Relaxed surfaces of Bi2O3 (P31c)

Miller indices refer to the conventional cell with roughly a = 7.8 Å, c = 6.0 Å. A slab's termination, or an adsorbate's site, needn't be the most stable one. Unless it was free, the lattice is the bulk crystal's, which may come from another functional.

A (10-10) slab with H added as an adsorbate (16 Bi, 1 H and 24 O atoms, net moment 0.8 μB), relaxed in r2SCAN with the first 20 atoms held:
41
Lattice="6.0882 0 0 0 7.8032 0 0 0 28.0835" pbc="T T F"
O 4.78 2.481 6.55
O 4.256 5.565 6.802
Bi 3.285 7.564 7.073
Bi 3.27 3.702 7.204
O 5.284 7.727 7.846
Bi 5.958 1.998 8.339
Bi 6.066 5.729 8.277
O 2.771 1.515 8.436
O 2.146 6.466 8.481
O 4.42 3.668 9.01
O 1.233 3.64 9.971
O 5.53 6.201 10.285
O 5.215 1.374 10.356
Bi 3.033 2.128 10.414
Bi 2.883 6.017 10.764
O 2.123 0.171 11.029
Bi 6.046 3.992 11.604
Bi 5.972 7.729 11.761
O 1.315 5.494 12.283
O 4.108 6.555 12.625
O 1.033 2.58 12.927
O 4.272 1.656 13.345
Bi 3.041 3.78 13.844
Bi 2.973 0.055 13.941
O 5.134 4.056 14.576
Bi 6.05 1.977 14.713
Bi 6.043 5.982 15.202
O 2.428 2.351 15.341
O 2.256 5.335 15.275
O 4.172 7.395 15.703
O 1.309 7.585 16.74
Bi 2.97 6.045 17.132
O 5.599 5.435 17.241
Bi 2.937 1.979 17.383
O 5.101 2.492 17.42
O 2.138 3.934 17.811
Bi 6.083 0.087 18.355
Bi 0.158 3.785 18.639
O 1.144 1.722 18.997
O 1.275 6.523 19.457
H 1.711 6.997 20.174

A (10-10) slab (16 Bi and 24 O atoms), relaxed in r2SCAN with the first 20 atoms held:
40
Lattice="6.0882 0 0 0 7.8032 0 0 0 28.0835" pbc="T T F"
O 4.78 2.481 6.55
O 4.256 5.565 6.802
Bi 3.285 7.564 7.073
Bi 3.27 3.702 7.204
O 5.284 7.727 7.846
Bi 5.958 1.998 8.339
Bi 6.066 5.729 8.277
O 2.771 1.515 8.436
O 2.146 6.466 8.481
O 4.42 3.668 9.01
O 1.233 3.64 9.971
O 5.53 6.201 10.285
O 5.215 1.374 10.356
Bi 3.033 2.128 10.414
Bi 2.883 6.017 10.764
O 2.123 0.171 11.029
Bi 6.046 3.992 11.604
Bi 5.972 7.729 11.761
O 1.315 5.494 12.283
O 4.108 6.555 12.625
O 1.062 2.655 12.962
O 4.363 1.592 13.301
Bi 2.928 3.835 13.826
Bi 3.004 0.093 13.981
O 5.167 4.077 14.555
Bi 5.927 2.12 14.818
O 2.172 5.282 15.229
Bi 6.076 6.034 15.176
O 2.488 2.304 15.299
O 4.275 7.543 15.616
O 1.369 7.572 16.575
O 5.181 2.57 17.111
O 5.808 5.42 17.153
Bi 2.913 5.908 17.249
Bi 3.021 1.838 17.309
O 2.234 3.833 17.74
Bi 0.224 7.609 18.386
Bi 0.236 3.667 18.516
O 1.206 1.671 18.789
O 1.737 6.392 19.038

A (10-10) slab (16 Bi and 24 O atoms), relaxed in HSE06+D4 with the first 20 atoms held:
40
Lattice="6.0882 0 0 0 7.8032 0 0 0 28.0835" pbc="T T F"
O 4.78 2.481 6.55
O 4.256 5.565 6.802
Bi 3.285 7.564 7.073
Bi 3.27 3.702 7.204
O 5.284 7.727 7.846
Bi 5.958 1.998 8.339
Bi 6.066 5.729 8.277
O 2.771 1.515 8.436
O 2.146 6.466 8.481
O 4.42 3.668 9.01
O 1.233 3.64 9.971
O 5.53 6.201 10.285
O 5.215 1.374 10.356
Bi 3.033 2.128 10.414
Bi 2.883 6.017 10.764
O 2.123 0.171 11.029
Bi 6.046 3.992 11.604
Bi 5.972 7.729 11.761
O 1.315 5.494 12.283
O 4.108 6.555 12.625
O 1.066 2.662 12.917
O 4.379 1.579 13.254
Bi 2.93 3.839 13.757
Bi 3.012 0.1 13.937
O 5.174 4.077 14.451
Bi 5.918 2.131 14.74
O 2.168 5.268 15.138
Bi 6.084 6.03 15.052
O 2.522 2.321 15.221
O 4.293 7.532 15.537
O 1.378 7.558 16.425
O 5.149 2.617 16.986
O 5.837 5.414 17.014
Bi 2.9 5.92 17.129
Bi 3.027 1.874 17.212
O 2.236 3.847 17.63
Bi 0.217 7.621 18.201
Bi 0.233 3.687 18.368
O 1.167 1.683 18.601
O 1.722 6.432 18.884

A (10-10) slab with H added as an adsorbate (16 Bi, 1 H and 24 O atoms, net moment 1 μB), relaxed in HSE06+D4 with the first 20 atoms held:
41
Lattice="6.0882 0 0 0 7.8032 0 0 0 28.0835" pbc="T T F"
O 4.78 2.481 6.55
O 4.256 5.565 6.802
Bi 3.285 7.564 7.073
Bi 3.27 3.702 7.204
O 5.284 7.727 7.846
Bi 5.958 1.998 8.339
Bi 6.066 5.729 8.277
O 2.771 1.515 8.436
O 2.146 6.466 8.481
O 4.42 3.668 9.01
O 1.233 3.64 9.971
O 5.53 6.201 10.285
O 5.215 1.374 10.356
Bi 3.033 2.128 10.414
Bi 2.883 6.017 10.764
O 2.123 0.171 11.029
Bi 6.046 3.992 11.604
Bi 5.972 7.729 11.761
O 1.315 5.494 12.283
O 4.108 6.555 12.625
O 1.023 2.573 12.864
O 4.291 1.631 13.298
Bi 3.062 3.778 13.787
Bi 2.978 0.067 13.883
O 5.121 4.077 14.47
Bi 6.075 1.933 14.629
Bi 6.037 5.952 15.08
O 2.262 5.308 15.178
O 2.467 2.346 15.257
O 4.181 7.356 15.598
O 1.343 7.568 16.618
Bi 2.958 6.049 17.002
O 5.645 5.423 17.1
Bi 2.942 2.002 17.289
O 5.066 2.528 17.306
O 2.128 3.927 17.688
Bi 0.008 0.079 18.2
Bi 0.151 3.787 18.492
O 1.105 1.72 18.848
O 1.261 6.568 19.347
H 1.692 7.064 20.048

A (10-10) slab with CO added as an adsorbate (16 Bi, 1 C and 25 O atoms), relaxed in r2SCAN with the first 20 atoms held:
42
Lattice="6.0882 0 0 0 7.8032 0 0 0 28.0835" pbc="T T F"
O 4.78 2.481 6.55
O 4.256 5.565 6.802
Bi 3.285 7.564 7.073
Bi 3.27 3.702 7.204
O 5.284 7.727 7.846
Bi 5.958 1.998 8.339
Bi 6.066 5.729 8.277
O 2.771 1.515 8.436
O 2.146 6.466 8.481
O 4.42 3.668 9.01
O 1.233 3.64 9.971
O 5.53 6.201 10.285
O 5.215 1.374 10.356
Bi 3.033 2.128 10.414
Bi 2.883 6.017 10.764
O 2.123 0.171 11.029
Bi 6.046 3.992 11.604
Bi 5.972 7.729 11.761
O 1.315 5.494 12.283
O 4.108 6.555 12.625
O 1.069 2.644 12.949
O 4.361 1.595 13.286
Bi 2.891 3.767 13.752
Bi 3.022 0.113 13.996
O 5.177 4.048 14.628
Bi 5.928 2.089 14.871
O 2.031 5.144 15.122
Bi 0.049 5.94 15.235
O 2.467 2.277 15.293
O 4.287 7.731 15.673
O 1.535 7.443 16.74
Bi 3.205 5.754 17.073
O 5.296 2.521 17.154
Bi 3.07 1.773 17.298
O 5.898 5.425 17.292
O 2.291 3.817 17.773
Bi 0.229 7.629 18.409
Bi 0.324 3.605 18.597
O 1.301 1.62 18.802
C 2.82 6.385 19.346
O 1.595 6.603 19.77
O 3.78 6.235 20.084

A (10-10) slab with CO added as an adsorbate (16 Bi, 1 C and 25 O atoms), relaxed in r2SCAN with the first 20 atoms held:
42
Lattice="6.0882 0 0 0 7.8032 0 0 0 28.0835" pbc="T T F"
O 4.78 2.481 6.55
O 4.256 5.565 6.802
Bi 3.285 7.564 7.073
Bi 3.27 3.702 7.204
O 5.284 7.727 7.846
Bi 5.958 1.998 8.339
Bi 6.066 5.729 8.277
O 2.771 1.515 8.436
O 2.146 6.466 8.481
O 4.42 3.668 9.01
O 1.233 3.64 9.971
O 5.53 6.201 10.285
O 5.215 1.374 10.356
Bi 3.033 2.128 10.414
Bi 2.883 6.017 10.764
O 2.123 0.171 11.029
Bi 6.046 3.992 11.604
Bi 5.972 7.729 11.761
O 1.315 5.494 12.283
O 4.108 6.555 12.625
O 1.063 2.65 12.954
O 4.342 1.602 13.302
Bi 2.925 3.82 13.824
Bi 2.999 0.086 13.979
O 5.171 4.069 14.545
Bi 5.923 2.108 14.821
O 2.173 5.272 15.237
Bi 6.078 6.023 15.159
O 2.468 2.302 15.305
O 4.283 7.543 15.605
O 1.374 7.573 16.568
O 5.191 2.565 17.088
O 5.801 5.419 17.14
Bi 2.914 5.904 17.249
Bi 3.013 1.83 17.309
O 2.25 3.831 17.751
Bi 0.202 7.609 18.356
Bi 0.234 3.67 18.501
O 1.207 1.661 18.771
O 1.694 6.373 19.035
C 3.827 5.481 20.496
O 3.374 5.311 21.514

A (10-10) slab with CO added as an adsorbate (16 Bi, 1 C and 25 O atoms), relaxed in r2SCAN with the first 20 atoms held:
42
Lattice="6.0882 0 0 0 7.8032 0 0 0 28.0835" pbc="T T F"
O 4.78 2.481 6.55
O 4.256 5.565 6.802
Bi 3.285 7.564 7.073
Bi 3.27 3.702 7.204
O 5.284 7.727 7.846
Bi 5.958 1.998 8.339
Bi 6.066 5.729 8.277
O 2.771 1.515 8.436
O 2.146 6.466 8.481
O 4.42 3.668 9.01
O 1.233 3.64 9.971
O 5.53 6.201 10.285
O 5.215 1.374 10.356
Bi 3.033 2.128 10.414
Bi 2.883 6.017 10.764
O 2.123 0.171 11.029
Bi 6.046 3.992 11.604
Bi 5.972 7.729 11.761
O 1.315 5.494 12.283
O 4.108 6.555 12.625
O 1.088 2.62 12.893
O 4.237 1.617 13.401
Bi 2.865 3.681 13.794
Bi 2.943 0.021 13.947
O 5.304 4.091 14.492
Bi 5.895 2.107 14.948
O 2.173 5.246 15.178
Bi 0.035 5.981 15.178
O 2.283 2.281 15.36
O 4.162 7.384 15.605
O 1.477 7.49 16.834
O 5.075 2.666 16.951
Bi 3.065 5.909 17.079
O 5.742 5.47 17.182
Bi 2.849 1.867 17.413
O 2.055 3.878 17.776
Bi 0.079 3.642 18.55
Bi 0.048 7.582 18.482
O 1.043 1.675 18.767
O 2.825 6.683 19.467
C 1.635 6.359 19.74
O 1.198 5.435 20.42

A (10-10) slab with OH added as an adsorbate (16 Bi, 1 H and 25 O atoms, net moment 1 μB), relaxed in r2SCAN with the first 20 atoms held:
42
Lattice="6.0882 0 0 0 7.8032 0 0 0 28.0835" pbc="T T F"
O 4.78 2.481 6.55
O 4.256 5.565 6.802
Bi 3.285 7.564 7.073
Bi 3.27 3.702 7.204
O 5.284 7.727 7.846
Bi 5.958 1.998 8.339
Bi 6.066 5.729 8.277
O 2.771 1.515 8.436
O 2.146 6.466 8.481
O 4.42 3.668 9.01
O 1.233 3.64 9.971
O 5.53 6.201 10.285
O 5.215 1.374 10.356
Bi 3.033 2.128 10.414
Bi 2.883 6.017 10.764
O 2.123 0.171 11.029
Bi 6.046 3.992 11.604
Bi 5.972 7.729 11.761
O 1.315 5.494 12.283
O 4.108 6.555 12.625
O 1.104 2.61 12.87
O 4.212 1.604 13.328
Bi 2.974 3.651 13.811
Bi 2.94 0.033 13.938
O 5.252 3.958 14.593
Bi 0.007 2.03 14.847
Bi 6.043 5.971 15.216
O 2.32 2.311 15.326
O 2.154 5.2 15.263
O 4.164 7.374 15.615
O 1.225 7.439 16.571
O 5.506 2.421 17.009
Bi 3.055 5.844 17.109
O 5.38 5.406 17.195
Bi 3.22 1.898 17.49
O 2.458 3.851 17.815
Bi 0.403 7.59 18.489
Bi 0.248 3.485 18.604
O 1.398 1.646 18.887
O 2.092 6.476 18.983
O 4.495 2.255 19.42
H 3.964 2.541 20.17

A (10-10) slab with OH added as an adsorbate (16 Bi, 1 H and 25 O atoms, net moment 1 μB), relaxed in r2SCAN with the first 20 atoms held:
42
Lattice="6.0882 0 0 0 7.8032 0 0 0 28.0835" pbc="T T F"
O 4.78 2.481 6.55
O 4.256 5.565 6.802
Bi 3.285 7.564 7.073
Bi 3.27 3.702 7.204
O 5.284 7.727 7.846
Bi 5.958 1.998 8.339
Bi 6.066 5.729 8.277
O 2.771 1.515 8.436
O 2.146 6.466 8.481
O 4.42 3.668 9.01
O 1.233 3.64 9.971
O 5.53 6.201 10.285
O 5.215 1.374 10.356
Bi 3.033 2.128 10.414
Bi 2.883 6.017 10.764
O 2.123 0.171 11.029
Bi 6.046 3.992 11.604
Bi 5.972 7.729 11.761
O 1.315 5.494 12.283
O 4.108 6.555 12.625
O 1.042 2.629 12.97
O 4.475 1.54 13.253
Bi 2.983 3.992 13.86
Bi 3.063 0.121 14.018
O 5.133 4.108 14.539
Bi 5.948 2.179 14.729
Bi 0.047 6.155 15.237
O 2.607 2.361 15.251
O 2.295 5.387 15.278
O 4.393 7.642 15.607
O 1.16 7.632 16.564
O 5.532 5.345 17.084
Bi 3.079 2.007 17.323
Bi 3.045 5.893 17.486
O 5.111 2.457 17.685
O 2.277 3.901 17.758
Bi 0.234 0.043 18.427
Bi 0.144 4.205 18.731
O 1.784 1.358 18.937
O 1.366 6.111 19.003
O 4.39 5.443 19.41
H 3.86 5.199 20.176

A (10-10) slab with OH added as an adsorbate (16 Bi, 1 H and 25 O atoms, net moment 1 μB), relaxed in r2SCAN with the first 20 atoms held:
42
Lattice="6.0882 0 0 0 7.8032 0 0 0 28.0835" pbc="T T F"
O 4.78 2.481 6.55
O 4.256 5.565 6.802
Bi 3.285 7.564 7.073
Bi 3.27 3.702 7.204
O 5.284 7.727 7.846
Bi 5.958 1.998 8.339
Bi 6.066 5.729 8.277
O 2.771 1.515 8.436
O 2.146 6.466 8.481
O 4.42 3.668 9.01
O 1.233 3.64 9.971
O 5.53 6.201 10.285
O 5.215 1.374 10.356
Bi 3.033 2.128 10.414
Bi 2.883 6.017 10.764
O 2.123 0.171 11.029
Bi 6.046 3.992 11.604
Bi 5.972 7.729 11.761
O 1.315 5.494 12.283
O 4.108 6.555 12.625
O 1.061 2.666 12.988
O 4.444 1.557 13.316
Bi 2.903 3.865 13.786
Bi 3.034 0.113 14.039
O 5.178 4.141 14.509
Bi 5.905 2.184 14.833
Bi 0.021 6.062 15.088
O 2.112 5.216 15.183
O 2.583 2.278 15.276
O 4.311 7.579 15.67
O 1.463 7.578 16.542
O 4.994 2.727 17.088
O 5.801 5.509 17.099
Bi 2.975 1.83 17.299
Bi 2.907 5.84 17.332
O 2.078 3.759 17.755
Bi 0.137 7.494 18.273
Bi 0.096 3.704 18.552
O 0.93 1.63 18.852
O 1.602 6.31 19.048
O 4.427 6.403 19.258
H 3.85 6.822 19.912

A (10-10) slab with OH added as an adsorbate (16 Bi, 1 H and 25 O atoms, net moment 1 μB), relaxed in r2SCAN with the first 20 atoms held:
42
Lattice="6.0882 0 0 0 7.8032 0 0 0 28.0835" pbc="T T F"
O 4.78 2.481 6.55
O 4.256 5.565 6.802
Bi 3.285 7.564 7.073
Bi 3.27 3.702 7.204
O 5.284 7.727 7.846
Bi 5.958 1.998 8.339
Bi 6.066 5.729 8.277
O 2.771 1.515 8.436
O 2.146 6.466 8.481
O 4.42 3.668 9.01
O 1.233 3.64 9.971
O 5.53 6.201 10.285
O 5.215 1.374 10.356
Bi 3.033 2.128 10.414
Bi 2.883 6.017 10.764
O 2.123 0.171 11.029
Bi 6.046 3.992 11.604
Bi 5.972 7.729 11.761
O 1.315 5.494 12.283
O 4.108 6.555 12.625
O 1.053 2.652 12.947
O 4.354 1.575 13.274
Bi 2.876 3.772 13.786
Bi 2.98 0.096 13.959
O 5.18 4.054 14.666
Bi 5.897 2.08 14.843
O 2.454 2.202 15.211
O 2.051 5.126 15.225
Bi 0.04 5.936 15.421
O 4.17 7.712 15.7
O 1.496 7.255 16.876
O 5.114 2.462 17.081
Bi 3.088 1.474 17.247
Bi 3.06 5.536 17.301
O 5.851 5.295 17.43
O 2.162 3.592 17.752
Bi 0.246 3.287 18.602
O 4.224 0.308 18.766
O 1.294 1.373 18.793
Bi 0.53 7.154 18.829
O 2.344 6.132 19.233
H 3.585 7.527 19.235

A (10-10) slab with OH added as an adsorbate (16 Bi, 1 H and 25 O atoms, net moment 1 μB), relaxed in r2SCAN with the first 20 atoms held:
42
Lattice="6.0882 0 0 0 7.8032 0 0 0 28.0835" pbc="T T F"
O 4.78 2.481 6.55
O 4.256 5.565 6.802
Bi 3.285 7.564 7.073
Bi 3.27 3.702 7.204
O 5.284 7.727 7.846
Bi 5.958 1.998 8.339
Bi 6.066 5.729 8.277
O 2.771 1.515 8.436
O 2.146 6.466 8.481
O 4.42 3.668 9.01
O 1.233 3.64 9.971
O 5.53 6.201 10.285
O 5.215 1.374 10.356
Bi 3.033 2.128 10.414
Bi 2.883 6.017 10.764
O 2.123 0.171 11.029
Bi 6.046 3.992 11.604
Bi 5.972 7.729 11.761
O 1.315 5.494 12.283
O 4.108 6.555 12.625
O 1.038 2.661 13.003
O 4.425 1.583 13.332
Bi 2.887 3.817 13.796
Bi 3.014 0.094 13.99
O 5.142 4.152 14.586
Bi 5.894 2.186 14.875
O 2.047 5.156 15.197
O 2.548 2.258 15.279
Bi 6.082 6.037 15.41
O 4.384 7.495 15.553
O 1.447 7.435 16.368
O 5.027 2.593 17.228
Bi 2.934 1.842 17.348
O 5.77 5.366 17.313
Bi 2.814 5.902 17.285
O 2.105 3.816 17.75
Bi 0.139 3.627 18.639
O 1.153 1.675 18.843
Bi 0.104 7.632 18.968
O 1.836 6.503 19.054
O 6.04 7.633 21.042
H 0.814 7.507 21.454

A (10-10) slab with OH added as an adsorbate (16 Bi, 1 H and 25 O atoms, net moment 1 μB), relaxed in HSE06+D4 with the first 20 atoms held:
42
Lattice="6.0882 0 0 0 7.8032 0 0 0 28.0835" pbc="T T F"
O 4.78 2.481 6.55
O 4.256 5.565 6.802
Bi 3.285 7.564 7.073
Bi 3.27 3.702 7.204
O 5.284 7.727 7.846
Bi 5.958 1.998 8.339
Bi 6.066 5.729 8.277
O 2.771 1.515 8.436
O 2.146 6.466 8.481
O 4.42 3.668 9.01
O 1.233 3.64 9.971
O 5.53 6.201 10.285
O 5.215 1.374 10.356
Bi 3.033 2.128 10.414
Bi 2.883 6.017 10.764
O 2.123 0.171 11.029
Bi 6.046 3.992 11.604
Bi 5.972 7.729 11.761
O 1.315 5.494 12.283
O 4.108 6.555 12.625
O 1.121 2.613 12.81
O 4.189 1.601 13.279
Bi 2.981 3.641 13.744
Bi 2.935 0.034 13.885
O 5.27 3.941 14.482
Bi 0.013 2.021 14.746
Bi 6.053 5.97 15.097
O 2.151 5.193 15.183
O 2.321 2.33 15.255
O 4.154 7.361 15.539
O 1.171 7.468 16.398
O 5.508 2.435 16.866
Bi 3.099 5.824 16.979
O 5.359 5.392 17.052
Bi 3.235 1.909 17.359
O 2.519 3.851 17.697
Bi 0.416 7.606 18.31
Bi 0.262 3.478 18.441
O 1.397 1.652 18.706
O 2.122 6.52 18.788
O 4.55 2.272 19.284
H 4.048 2.559 20.05

A (10-10) slab (16 Bi and 24 O atoms), relaxed in r2SCAN:
40
Lattice="6.0882 0 0 0 7.8032 0 0 0 26.8848" pbc="T T F"
Bi 3.33 5.584 6.907
O 4.781 3.616 7.287
O 2.159 7.228 7.637
Bi 3.136 2.249 8.016
O 2.189 4.185 8.03
O 4.965 6.132 8.129
Bi 0.455 0.1 8.641
Bi 5.811 4.31 8.978
O 1.619 1.722 9.533
O 4.274 2.593 9.827
O 0.979 6.638 10.237
O 4.391 5.219 10.69
Bi 3.089 7.453 10.999
Bi 3.026 3.676 11.257
O 5.146 7.707 12.033
Bi 0.016 5.838 12.18
O 2.456 1.28 12.41
Bi 0.016 1.859 12.501
O 2.414 6.094 12.501
O 4.319 3.268 12.901
O 1.275 3.268 13.984
Bi 3.06 1.859 14.384
O 5.458 6.094 14.384
O 5.5 1.28 14.475
Bi 3.06 5.838 14.705
O 2.102 7.707 14.852
Bi 6.07 3.676 15.628
Bi 0.045 7.453 15.886
O 1.347 5.219 16.194
O 4.023 6.638 16.648
O 1.229 2.593 17.058
O 4.663 1.722 17.352
Bi 2.767 4.31 17.907
Bi 3.5 0.1 18.243
O 1.921 6.132 18.756
Bi 0.092 2.249 18.869
O 5.233 4.185 18.855
O 5.203 7.228 19.248
O 1.737 3.616 19.598
Bi 0.286 5.584 19.977

A (10-11) slab (24 Bi and 36 O atoms), relaxed in r2SCAN with the first 29 atoms held:
60
Lattice="7.8032 0 0 3.9016 9.0958 0 0 0 28.8552" pbc="T T F"
Bi 3.902 3.728 11.78
Bi 8.015 3.776 11.753
O 5.191 5.417 11.892
O 1.49 2.158 12.232
O 6.379 2.244 12.155
O 4.279 0.424 12.293
O 2.234 4.932 12.329
Bi 7.803 7.439 12.534
Bi 4.113 7.408 12.579
O 4.279 3.272 13.825
O 6.136 7.86 13.788
O 7.737 0.326 13.883
Bi 5.7 1.342 13.946
O 7.737 4.863 13.892
Bi 1.891 1.07 14.191
O 9.093 7.375 14.226
Bi 9.694 5.093 14.664
Bi 5.7 4.82 14.909
O 1.49 3.031 15.542
O 6.379 2.945 15.62
Bi 3.902 7.803 16.303
Bi 8.015 7.851 16.277
O 1.29 0.397 16.415
O 6.379 6.319 16.678
O 4.279 4.499 16.816
O 9.294 6.233 16.755
O 10.038 9.007 16.852
Bi 3.902 2.418 17.057
Bi 8.015 2.387 17.102
Bi 4.111 8.792 7.379
Bi 7.486 8.02 7.491
O 5.478 7.17 7.687
O 2.231 0.642 7.819
O 8.098 5.682 7.984
Bi 7.842 3.571 8.094
O 10.231 7.726 8.134
O 7.767 0.821 9.235
O 6.231 3.756 9.37
O 3.748 5.306 9.501
O 7.869 8.329 9.517
Bi 9.691 6.308 9.585
O 9.114 3.373 9.722
Bi 5.712 5.897 9.686
Bi 1.99 0.965 10.069
Bi 5.678 0.714 10.388
O 5.368 8.148 11.085
O 10.256 8.017 11.215
O 2.202 2.801 18.268
O 7.629 8.816 18.318
O 7.727 4.421 18.449
Bi 5.709 5.376 18.439
O 4.504 7.5 18.368
Bi 9.678 5.154 18.598
O 5.165 2.3 18.747
Bi 5.577 0.302 19.257
Bi 5.809 8.91 19.39
O 9.225 6.768 20.06
O 6.231 7.068 20.371
O 4.084 0.146 20.951
Bi 7.936 7.275 21.554

A (11-21) slab (32 Bi and 48 O atoms), relaxed in r2SCAN with the first 33 atoms held:
80
Lattice="9.8973 0 0 0.6691 9.8746 0 0 0 28.4109" pbc="T T F"
O 5.153 9.366 11.725
O 7.996 9.775 11.826
Bi 10.162 6.34 11.984
Bi 4.933 1.527 12.155
Bi 6.965 4.68 12.213
O 6.123 6.795 12.157
Bi 1.468 0.045 12.29
O 2.872 1.938 12.493
O 3.28 6.87 12.572
O 10.293 8.389 12.969
O 7.821 2.758 13.367
O 8.421 5.567 13.468
Bi 5.14 7.96 13.626
Bi 9.882 3.069 13.798
O 5.321 3.9 13.8
Bi 3.268 4.883 13.855
Bi 8.838 9.586 13.933
O 0.255 0.984 14.136
O 5.203 1.058 14.214
O 7.193 7.953 14.611
O 1.408 5.866 15.01
O 4.251 6.275 15.111
Bi 6.417 2.84 15.269
O 2.378 3.295 15.442
Bi 1.857 7.902 15.44
Bi 3.22 1.18 15.497
Bi 8.289 6.42 15.575
O 9.693 8.312 15.778
O 9.432 3.37 15.857
O 6.548 4.889 16.253
O 4.745 9.133 16.652
O 4.676 2.067 16.753
Bi 1.395 4.46 16.911
Bi 9.657 1.725 7.461
O 1.386 0.22 7.575
O 3.187 7.603 8.195
O 7.887 3.005 8.343
Bi 3.841 9.838 8.628
O 0.602 3.179 8.711
Bi 1.221 8.086 8.692
Bi 5.274 3.512 8.845
O 8.783 0.409 8.868
Bi 8.664 4.884 8.96
O 3.135 1.921 9.494
O 6.595 5.063 9.573
O 5.908 1.782 9.816
O 1.62 6.377 10.142
O 2.426 9.143 10.164
Bi 8.075 1.709 10.385
O 3.975 4.42 10.372
Bi 3.748 6.588 10.404
Bi 1.837 3.132 10.552
O 8.803 7.152 10.628
Bi 7.001 8.284 10.683
O 9.02 4.385 10.976
O 0.395 1.55 11.354
Bi 9.518 1.284 17.011
Bi 6.771 9.459 16.998
O 1.584 0.27 17.111
Bi 5.216 6.111 17.257
O 7.032 7.369 17.404
O 1.919 7.315 17.536
O 7.456 2.186 18.16
O 3.364 4.38 18.151
O 0.496 2.743 18.327
Bi 3.415 9.296 18.708
Bi 7.956 4.164 18.842
O 9.58 9.778 18.755
Bi 4.605 2.66 18.911
Bi 10.238 7.693 18.932
O 5.709 0.151 19.029
O 5.905 4.711 19.029
O 2.762 1.443 19.433
O 1.105 5.001 19.895
Bi 7.498 0.962 20.003
Bi 3.115 5.515 20.002
O 1.852 8.399 20.074
Bi 1.246 2.789 20.356
O 8.208 3.019 20.552
O 3.273 3.633 20.815

A (11-20) slab (24 Bi and 36 O atoms), relaxed in r2SCAN with the first 24 atoms held:
60
Lattice="6.0882 0 0 0 13.5155 0 0 0 26.2573" pbc="T T F"
Bi 3.082 0.97 11.132
Bi 0.037 12.546 11.132
Bi 0.037 5.421 11.224
Bi 3.082 8.094 11.224
O 4.283 3.978 11.567
O 1.239 9.537 11.567
O 5.398 0.899 11.811
O 2.354 12.617 11.811
O 2.354 1.683 13.168
Bi 3.069 4.505 13.235
Bi 0.025 9.01 13.235
O 5.398 11.833 13.168
Bi 0.037 2.306 13.446
Bi 3.082 11.209 13.446
O 4.283 6.212 13.612
O 1.239 7.303 13.612
O 4.283 3.325 14.524
O 1.239 10.191 14.524
O 5.398 0.784 14.725
O 2.354 12.732 14.725
Bi 0.037 5.788 15.033
Bi 3.082 7.727 15.033
Bi 3.082 1.337 15.126
Bi 0.037 12.179 15.126
Bi 0.37 5.312 7.391
Bi 3.414 8.204 7.391
O 1.18 3.359 7.93
O 2.287 5.937 7.865
O 5.332 7.578 7.865
O 4.225 10.157 7.93
O 5.471 5.052 9.244
O 2.427 8.464 9.244
Bi 0.063 2.27 9.394
Bi 3.107 11.246 9.394
Bi 2.96 4.431 9.49
Bi 6.004 9.085 9.49
O 1.281 0.608 9.733
O 4.325 12.908 9.733
O 1.238 3.431 10.729
O 4.282 10.085 10.729
O 2.283 5.98 10.764
O 5.328 7.536 10.764
O 1.208 2.969 15.472
O 4.252 10.546 15.472
O 2.356 5.771 15.672
O 5.4 7.744 15.672
O 1.616 0.575 16.976
Bi 0.11 1.889 17.01
Bi 3.154 11.627 17.01
O 4.66 12.94 16.976
Bi 2.925 4.323 17.126
O 5.296 5.184 17.074
O 2.252 8.331 17.074
Bi 5.97 9.192 17.126
O 1.152 3.479 18.276
O 4.196 10.037 18.276
O 2.298 5.87 18.541
O 5.342 7.645 18.541
Bi 0.243 5.335 18.885
Bi 3.287 8.18 18.885
